Relaxed structures from a DFT study of interstitial H near the interface of nitrided SiO2 on the polar faces of 4H-SiC

They can include metastable forms and reference structures, such as a clean host or a free molecule. Learned potentials proposed many of the starting structures, and made any amorphous part.

A periodic cell (C166H7N26O124Si244, charge -1), relaxed in HSE06:
567
Lattice="10.6704 11.089 0 -11.524 11.089 0 -0.4669 -0.38 26.8402" pbc="T T T"
C 7.598 11.769 0.52
C -3.52 11.783 0.564
C 3.296 7.286 0.705
C 0.211 7.942 0.695
C -9.485 13.143 0.734
C 1.621 13.144 0.737
C 2.87 18.371 0.694
C -0.213 19.024 0.689
C -0.959 2.936 0.807
C -4.753 6.518 0.761
C -1.378 14.018 0.828
C -5.179 17.597 0.766
C 1.223 5.056 0.883
N -2.714 8.784 0.915
N 8.386 8.775 0.907
N -5.681 9.563 0.896
N 5.417 9.561 0.89
N -0.541 10.966 0.925
N 4.594 12.46 0.938
C 0.799 16.14 0.889
N -0.964 22.05 0.921
N -1.841 5.822 1.03
N -8.634 10.244 0.969
N 2.46 10.244 0.966
N -6.506 12.462 0.953
N -4.417 14.691 0.997
N 6.681 14.696 0.983
N -7.32 15.369 1
N 3.778 15.368 0.999
N -2.267 16.905 1.035
Si 5.036 7.849 1.299
Si -6.065 7.851 1.301
Si 2 8.546 1.347
Si -1.042 9.284 1.318
Si -3.984 10.004 1.278
Si 7.121 10.003 1.26
Si -1.783 12.217 1.334
Si 9.316 12.215 1.313
Si 6.281 12.98 1.332
Si 1.575 19.633 1.338
Si -1.466 20.369 1.309
Si 0.773 3.326 1.436
Si -2.311 4.131 1.442
Si 2.953 5.512 1.443
Si -3.044 7.073 1.42
Si -6.949 10.755 1.384
Si 4.152 10.754 1.379
Si -9.935 11.408 1.375
Si 1.163 11.409 1.381
Si -4.831 12.986 1.369
Si -7.757 13.672 1.381
Si 3.35 13.672 1.384
Si 0.353 14.414 1.448
Si 5.428 15.863 1.448
Si 2.53 16.601 1.443
Si -3.469 18.158 1.419
Si -0.153 6.246 1.482
Si -2.737 15.218 1.453
Si -5.673 15.861 1.457
Si -0.578 17.332 1.484
C -6.1 7.771 3.215
C 4.999 7.771 3.212
C 1.997 8.495 3.243
C -0.966 9.237 3.228
C -3.962 10.027 3.205
C 7.138 10.026 3.192
C -1.833 12.219 3.235
C 9.265 12.219 3.22
C 6.297 12.94 3.237
C 1.572 19.581 3.239
C -1.391 20.322 3.221
C 0.752 3.331 3.304
C -2.259 4.086 3.31
C 2.888 5.562 3.31
C -0.115 6.286 3.333
C -3.114 7.055 3.294
C -6.948 10.731 3.269
C 4.15 10.731 3.264
C -9.938 11.464 3.265
C 1.159 11.466 3.268
C -4.805 12.942 3.26
C -7.804 13.677 3.276
C 3.297 13.677 3.276
C 0.329 14.419 3.313
C -2.685 15.173 3.319
C -5.661 15.914 3.32
C 5.438 15.916 3.314
C 2.463 16.65 3.311
C -0.54 17.373 3.334
C -3.54 18.142 3.293
Si 8.845 10.484 3.85
Si 0.306 1.602 3.891
Si 2.458 3.827 3.922
Si -0.545 4.558 3.93
Si -3.534 5.327 3.931
Si 4.589 6.061 3.916
Si 1.595 6.785 3.919
Si -1.404 7.537 3.917
Si -4.395 8.297 3.873
Si 6.704 8.297 3.868
Si -7.384 9.003 3.876
Si 3.715 9.004 3.873
Si 0.727 9.737 3.886
Si -2.254 10.484 3.862
Si -5.242 11.227 3.893
Si 5.859 11.229 3.881
Si -8.232 11.956 3.904
Si 2.868 11.957 3.904
Si -0.12 12.691 3.901
Si -3.111 13.439 3.905
Si 7.988 13.438 3.891
Si -6.092 14.175 3.911
Si 5.012 14.174 3.901
Si 2.036 14.916 3.927
Si -0.969 15.647 3.937
Si -3.961 16.415 3.934
Si 4.163 17.15 3.917
Si 1.17 17.873 3.92
Si -1.829 18.624 3.915
Si 0.302 20.824 3.881
C 0.303 1.607 5.782
C 2.45 3.834 5.804
C -0.547 4.57 5.808
C -3.538 5.326 5.811
C 4.583 6.064 5.801
C 1.589 6.792 5.806
C -1.409 7.538 5.802
C -4.401 8.284 5.781
C 6.697 8.283 5.775
C -7.385 9.003 5.783
C 3.713 9.004 5.779
C 0.729 9.737 5.783
C -2.259 10.48 5.766
C 8.839 10.479 5.756
C -5.246 11.227 5.793
C 5.852 11.228 5.783
C -8.231 11.962 5.796
C 2.866 11.963 5.796
C -0.124 12.697 5.791
C -3.109 13.44 5.797
C 7.988 13.44 5.785
C -6.088 14.182 5.798
C 5.01 14.183 5.792
C 2.025 14.924 5.809
C -0.972 15.658 5.814
C -3.964 16.413 5.813
C 4.156 17.153 5.803
C 1.164 17.88 5.809
C -1.834 18.625 5.8
C 0.303 20.823 5.779
Si 0.738 3.335 6.409
Si -2.263 4.084 6.407
Si 2.878 5.564 6.418
Si -0.127 6.305 6.413
Si -3.118 7.051 6.424
Si -6.102 7.785 6.425
Si 4.997 7.785 6.419
Si 2.01 8.514 6.426
Si -0.978 9.259 6.418
Si -3.967 9.999 6.414
Si 7.131 10 6.404
Si -6.954 10.729 6.418
Si 4.145 10.73 6.413
Si -9.94 11.458 6.399
Si 1.157 11.46 6.405
Si -1.832 12.199 6.402
Si 9.265 12.199 6.391
Si -4.815 12.949 6.424
Si 6.284 12.949 6.416
Si -7.794 13.689 6.415
Si 3.306 13.691 6.416
Si 0.313 14.426 6.417
Si -2.688 15.174 6.414
Si -5.669 15.913 6.426
Si 5.428 15.913 6.426
Si 2.452 16.653 6.423
Si -0.552 17.394 6.417
Si -3.543 18.139 6.422
Si 1.583 19.602 6.429
Si -1.404 20.347 6.412
C -1.409 1.107 8.268
C 0.735 3.34 8.288
C -2.272 4.093 8.278
C -5.251 4.826 8.316
C 2.878 5.565 8.294
C -0.134 6.313 8.288
C -3.118 7.049 8.317
C -6.106 7.781 8.316
C 4.992 7.78 8.309
C -9.091 8.514 8.326
C 2.005 8.515 8.323
C -0.979 9.264 8.31
C -3.972 9.998 8.308
C 7.125 9.998 8.297
C -6.958 10.729 8.314
C 4.139 10.731 8.309
C -9.94 11.456 8.277
C 1.157 11.458 8.284
C -1.835 12.197 8.28
C -4.818 12.955 8.312
C 6.278 12.956 8.305
C -7.79 13.695 8.291
C 3.306 13.698 8.295
C 0.31 14.431 8.299
C -2.696 15.182 8.286
C -5.676 15.913 8.312
C 2.451 16.656 8.302
C -0.559 17.402 8.293
C -3.543 18.136 8.314
C -1.405 20.352 8.305
Si -1.006 2.841 8.859
Si -3.968 3.597 8.935
Si 1.163 5.1 8.887
Si -1.831 5.809 8.933
Si -2.686 8.776 8.943
Si 8.411 8.776 8.934
Si 5.419 9.498 8.942
Si -11.642 10.988 8.929
Si -0.544 10.988 8.938
Si -3.538 11.722 8.939
Si 7.558 11.722 8.928
Si -6.528 12.457 8.942
Si 4.569 12.459 8.938
Si -9.49 13.171 8.882
Si 1.608 13.172 8.891
Si -1.431 13.931 8.871
Si -4.393 14.686 8.94
Si -7.38 15.419 8.947
Si 0.738 16.192 8.899
Si -2.254 16.898 8.939
Si -5.253 17.638 8.944
Si -4.828 6.552 8.951
Si -7.809 7.283 8.966
Si 3.287 7.282 8.956
Si 0.291 8.025 8.953
Si -5.679 9.498 8.952
Si -8.668 10.238 8.956
Si 2.429 10.239 8.954
Si 3.716 15.422 8.956
Si -0.134 19.115 8.957
C -1.017 2.842 10.705
C 1.162 5.116 10.745
C -9.482 13.163 10.738
C -1.441 13.932 10.719
C -3.964 3.606 10.827
C -1.829 5.808 10.833
C -4.829 6.554 10.849
C -2.687 8.787 10.835
C 8.408 8.786 10.822
C 5.407 9.488 10.839
C -11.639 11 10.828
C -0.54 10.999 10.842
C -3.539 11.729 10.834
C 7.556 11.729 10.822
C -6.536 12.458 10.835
C 4.56 12.462 10.83
C 1.614 13.164 10.75
C -4.388 14.693 10.832
C 0.738 16.208 10.76
C -2.25 16.898 10.841
C -5.254 17.638 10.837
C -7.82 7.277 10.873
C 3.275 7.275 10.86
C 0.274 8.024 10.86
C -5.688 9.488 10.852
C -8.678 10.235 10.863
C 2.418 10.235 10.862
C -7.381 15.423 10.853
C 3.714 15.428 10.867
C -0.148 19.115 10.865
Si 0.727 3.341 11.133
Si 0.302 14.434 11.15
Si -1.394 1.151 11.426
Si -2.235 4.07 11.432
Si -3.111 7.055 11.438
Si 7.112 10.006 11.443
Si -1.82 12.241 11.44
Si -4.829 12.969 11.442
Si 6.268 12.969 11.434
Si -2.66 15.162 11.444
Si -3.538 18.145 11.43
Si -5.237 4.83 11.485
Si 2.84 5.546 11.488
Si -0.124 6.283 11.489
Si -6.119 7.761 11.513
Si 4.98 7.756 11.491
Si -9.112 8.504 11.498
Si 1.98 8.502 11.484
Si -0.985 9.288 11.478
Si -3.984 10.007 11.457
Si -6.965 10.728 11.467
Si 4.134 10.732 11.456
Si -9.942 11.492 11.492
Si 1.158 11.491 11.503
Si -7.825 13.696 11.456
Si 3.272 13.697 11.464
Si -5.664 15.916 11.479
Si 2.412 16.642 11.512
Si -0.545 17.378 11.507
Si -1.414 20.379 11.466
C 0.726 3.338 12.855
C 0.3 14.434 12.874
C -1.38 1.183 13.321
C -2.199 4.058 13.346
C -3.105 7.069 13.3
C -4 10.02 13.341
C 7.095 10.018 13.322
C 4.125 10.721 13.343
C -1.805 12.271 13.337
C -4.849 12.982 13.308
C 6.248 12.984 13.299
C -3.535 18.159 13.288
C -5.196 4.841 13.399
C 2.816 5.508 13.423
C -0.134 6.26 13.441
C -6.141 7.736 13.443
C 4.958 7.727 13.41
C -9.131 8.502 13.38
C 1.96 8.493 13.367
C -0.996 9.323 13.386
C -6.974 10.715 13.355
C -7.846 13.71 13.358
C 3.252 13.712 13.369
C -2.626 15.151 13.362
C -5.628 15.925 13.391
C -1.429 20.416 13.363
C -9.947 11.517 13.463
C 1.155 11.516 13.487
C 2.387 16.611 13.461
C -0.551 17.362 13.47
Si 0.349 1.847 13.874
Si -2.7 2.367 13.915
Si 2.202 3.741 13.873
Si -0.379 4.388 13.888
Si -3.433 5.34 13.92
Si 3.676 8.991 13.924
Si -2.308 10.567 13.947
Si 8.785 10.567 13.928
Si -5.287 11.261 13.946
Si 5.816 11.26 13.932
Si -0.076 12.942 13.892
Si -3.128 13.458 13.926
Si 1.776 14.838 13.893
Si -0.805 15.489 13.911
Si -3.871 16.435 13.918
Si -1.426 7.592 13.957
Si -4.403 8.275 13.976
Si 6.69 8.275 13.958
Si -7.432 8.997 13.98
Si -10.397 9.756 14.044
Si -8.209 11.986 13.983
Si 2.897 11.987 14
Si -6.115 14.22 13.993
Si 4.986 14.224 13.988
Si -1.861 18.693 13.952
Si -6.548 5.97 14.076
Si 4.543 5.964 14.056
Si 1.563 6.742 14.082
Si 0.71 9.752 14.064
Si 1.143 17.866 14.141
C 0.727 3.3 15.166
C 0.301 14.394 15.187
H 6.699 8.277 15.437
O -3.119 5.459 15.527
H -4.373 8.273 15.455
O 3.479 8.957 15.546
O 8.507 10.762 15.548
O -3.593 16.579 15.526
O -2.727 2.207 15.551
O -7.643 8.975 15.611
O -2.577 10.752 15.577
O -7.926 12.063 15.6
O 3.194 12.066 15.623
O -3.159 13.287 15.562
O 4.535 5.669 15.691
N -1.593 7.784 15.67
N -5.26 11.512 15.685
N 5.849 11.514 15.667
N 4.931 14.196 15.745
O 4.134 16.769 15.714
N -2.064 18.916 15.652
N 0.73 9.437 15.806
N -6.18 14.187 15.752
N 0.267 20.552 15.762
N 1.641 6.814 15.859
N 1.215 17.978 15.936
Si -3.639 11.855 16.185
Si 7.467 11.863 16.179
H 0.714 3.267 16.253
Si 2.127 8.459 16.287
Si -6.524 12.552 16.291
Si 4.612 12.561 16.285
H 0.286 14.366 16.274
Si -2.082 6.314 16.425
Si -9.02 8.578 16.389
Si -2.559 17.453 16.415
O -1.183 16.574 16.63
O -0.704 5.446 16.67
Si -0.618 8.784 16.696
Si -6.534 15.577 16.74
Si 4.599 15.581 16.742
Si -1.071 19.921 16.668
Si 0.625 6.269 17.174
Si 0.134 17.395 17.18
O -4.927 5.141 17.695
O 0.026 7.687 17.714
O -5.408 16.257 17.696
O -3.317 17.863 17.75
O -0.497 18.801 17.715
O -1.671 20.988 17.687
O -2.82 6.72 17.769
O 2.563 8.475 17.819
O -1.3 9.714 17.827
O -3.651 11.96 17.762
O 7.418 11.981 17.753
O -7.623 15.027 17.837
O -8.812 8.906 17.94
O -6.753 12.584 17.892
O 4.471 12.613 17.899
O 3.522 15.029 17.863
Si -4.176 6.302 18.527
Si -4.668 17.435 18.512
O 1.167 5.672 18.603
O 0.657 16.7 18.565
O -5.073 7.63 18.682
O 5.928 7.666 18.654
Si -7.686 13.649 18.726
O -0.112 11.756 18.833
O -9.208 13.168 18.823
Si 3.606 13.685 18.78
O -0.097 0.976 18.902
O 2.126 13.088 19.014
Si 9.948 10.582 19.149
Si -1.073 10.5 19.218
Si -3.937 11.425 19.249
Si 7.131 11.41 19.233
O -5.072 10.271 19.268
O 5.889 10.352 19.258
Si 2.455 8.854 19.372
O 2.092 10.428 19.433
Si -8.75 8.899 19.584
Si 1.318 11.841 19.598
Si 0.973 1.891 19.734
Si -5.593 8.779 19.7
Si 5.508 8.828 19.706
O 8.426 10.597 19.651
O -7.168 8.629 19.839
O -2.523 10.862 19.75
H 0.404 3.223 19.938
O -3.638 5.752 19.938
O -4.122 16.894 19.926
Si 0.68 6.369 20.03
O 3.926 8.705 20.002
Si 0.216 17.345 20.029
O -0.949 6.171 20.131
O 1.396 7.843 20.081
O -4.211 12.738 20.134
O 7.031 12.735 20.149
O -1.418 17.182 20.107
O 0.99 18.752 20.108
O -7.071 13.787 20.212
O 4.269 13.893 20.232
O -0.823 20.931 20.345
O -9.143 10.224 20.355
O -0.382 9.854 20.574
Si -2.767 16.526 20.732
O -2.141 3.826 20.837
Si -2.276 5.445 20.755
O -2.696 14.895 20.802
O -4.949 8.452 21.14
O 6.275 8.469 21.067
O 0.989 11.99 21.188
O -10.289 12.263 21.153
Si -3.081 2.596 21.349
Si -3.711 13.737 21.312
O 1.206 5.672 21.401
Si -10.501 10.637 21.445
O 0.712 16.603 21.395
Si -6.506 13.637 21.712
Si 0.205 10.716 21.844
Si 4.772 13.653 21.752
O -5.088 14.424 21.83
O 6.221 14.347 21.954
O -3.468 10.367 22.135
O 5 12.091 22.122
O -2.517 6.039 22.23
O 7.671 10.394 22.181
O -6.163 12.124 22.194
O -2.962 17.086 22.225
O -2.253 1.74 22.435
Si 6.677 9.18 22.445
O -0.385 -0.169 22.537
Si -4.498 9.183 22.486
O -2.977 12.891 22.489
O -9.673 10.014 22.746
O -7.601 14.19 22.746
O 1.262 9.953 22.809
O -1.011 11.189 22.77
O 3.648 14.182 22.776
Si 8.809 11.299 22.908
Si 1.292 5.78 23.006
Si -2.58 11.4 22.986
Si 0.867 16.786 22.988
O 5.35 9.735 23.185
O -5.732 9.814 23.303
O -3.749 8.112 23.388
O 7.363 8.09 23.374
O 1.906 17.937 23.438
Si -3.361 6.566 23.479
O 2.355 6.905 23.459
Si 4.918 11.247 23.498
O 1.448 15.389 23.527
Si -3.784 17.635 23.477
O 1.811 4.371 23.564
Si -6.234 11.315 23.592
O -4.7 5.682 23.686
O -5.123 16.751 23.696
O -0.091 6.137 23.751
O -0.505 17.132 23.759
O 3.37 11.252 23.91
Si 3.163 3.652 24.041
Si 2.81 14.718 24.037
O -7.742 11.284 24.078
Si -9.06 10.362 24.164
Si 2.067 10.356 24.165
O 8.407 11.098 24.521
O -2.905 11.074 24.557
O -6.537 7.306 24.661
O 4.592 7.3 24.705
O 5.842 11.848 24.704
O 4.188 4.67 24.772
Si 5.291 5.842 24.839
Si -5.81 5.868 24.832
O -2.458 6.532 24.802
Si -8.139 7.497 24.773
Si 2.997 7.509 24.8
O -5.343 11.981 24.794
O 3.785 15.758 24.796
O -2.873 17.597 24.794
O -8.614 9.007 24.924
O 2.549 9.034 24.932
Si -0.971 6.052 25.105
O 1.124 11.227 25.139
O -8.875 13.63 25.093
O 2.274 13.603 25.084
Si -1.39 17.116 25.107
O -0.025 2.179 25.23
O -10.018 11.21 25.157
O -0.435 13.261 25.242
O -2.787 2.341 25.331
Si 7.307 11.888 25.424
O -3.203 13.428 25.367
O -1.113 4.475 25.484
Si -3.893 11.94 25.52
O -1.54 15.547 25.515
Si 1.437 1.639 25.69
Si 1.04 12.743 25.698
Si -1.344 2.909 25.823
Si -1.756 13.986 25.852
O 2.543 6.706 26.145
O -0.301 7.142 26.143
O 2.126 17.772 26.135
O -0.722 18.212 26.139
O -4.991 5.901 26.219
O -5.419 16.936 26.23
H 0.794 4.682 26.634
H 0.372 15.766 26.64
